Relaxed crystal structures

Fe3NiSi (R3m), relaxed in r2SCAN:
{"group": "R3m", "cell": {"a": 3.964, "c": 12.376}, "sites": [["Fe", "3a", 0, 0, 0.2], ["Fe", "3a", 0, 0, 0.6023], ["Fe", "3a", 0, 0, 0.8003], ["Ni", "3a", 0, 0, 0.3983], ["Si", "3a", 0, 0, -0.0025]]}

Fe3NiSi (C2/m), relaxed in r2SCAN:
{"group": "C2/m", "cell": {"a": 8.553, "b": 3.977, "c": 6.876, "beta": 105.65}, "sites": [["Fe", "4i", 0.6492, 0, 0.5522], ["Fe", "4i", 0.4507, 0, 0.1517], ["Fe", "4i", 0.9465, 0, 0.6485], ["Ni", "4i", 0.1558, 0, 0.0499], ["Si", "4i", 0.7512, 0, 0.2491]]}
